Relaxed crystal structures

Bi2GeTe4 (R3m), relaxed in r2SCAN+D4:
{"group": "R3m", "cell": {"a": 4.324, "c": 42.789}, "sites": [["Ge", "3a", 0, 0, 0], ["Bi", "3a", 0, 0, 0.1432], ["Bi", "3a", 0, 0, 0.5738], ["Te", "3a", 0, 0, 0.2819], ["Te", "3a", 0, 0, 0.4359], ["Te", "3a", 0, 0, 0.6984], ["Te", "3a", 0, 0, 0.8594]]}

GeAs2Te4 (R3m), relaxed in r2SCAN+D4:
{"group": "R3m", "cell": {"a": 4.079, "c": 41.495}, "sites": [["Ge", "3a", 0, 0, 0], ["As", "3a", 0, 0, 0.1507], ["As", "3a", 0, 0, 0.5723], ["Te", "3a", 0, 0, 0.2771], ["Te", "3a", 0, 0, 0.4464], ["Te", "3a", 0, 0, 0.7021], ["Te", "3a", 0, 0, 0.8619]]}

GeSb2Se4 (R3m), relaxed in r2SCAN+D4:
{"group": "R3m", "cell": {"a": 3.984, "c": 39.927}, "sites": [["Ge", "3a", 0, 0, 0], ["Sb", "3a", 0, 0, 0.1422], ["Sb", "3a", 0, 0, 0.5706], ["Se", "3a", 0, 0, 0.2771], ["Se", "3a", 0, 0, 0.4367], ["Se", "3a", 0, 0, 0.6984], ["Se", "3a", 0, 0, 0.8573]]}

Bi2GeSe4 (R3m), relaxed in r2SCAN+D4:
{"group": "R3m", "cell": {"a": 4.072, "c": 40.389}, "sites": [["Bi", "3a", 0, 0, 0], ["Bi", "3a", 0, 0, 0.4308], ["Ge", "3a", 0, 0, 0.5703], ["Se", "3a", 0, 0, 0.1365], ["Se", "3a", 0, 0, 0.2933], ["Se", "3a", 0, 0, 0.7143], ["Se", "3a", 0, 0, 0.8733]]}

GeSb2Se4 (R-3m), relaxed in r2SCAN+D4:
{"group": "R-3m", "cell": {"a": 4.012, "c": 38.875}, "sites": [["Ge", "3a", 0, 0, 0], ["Sb", "6c", 0, 0, 0.4232], ["Se", "6c", 0, 0, 0.1296], ["Se", "6c", 0, 0, 0.2924]]}
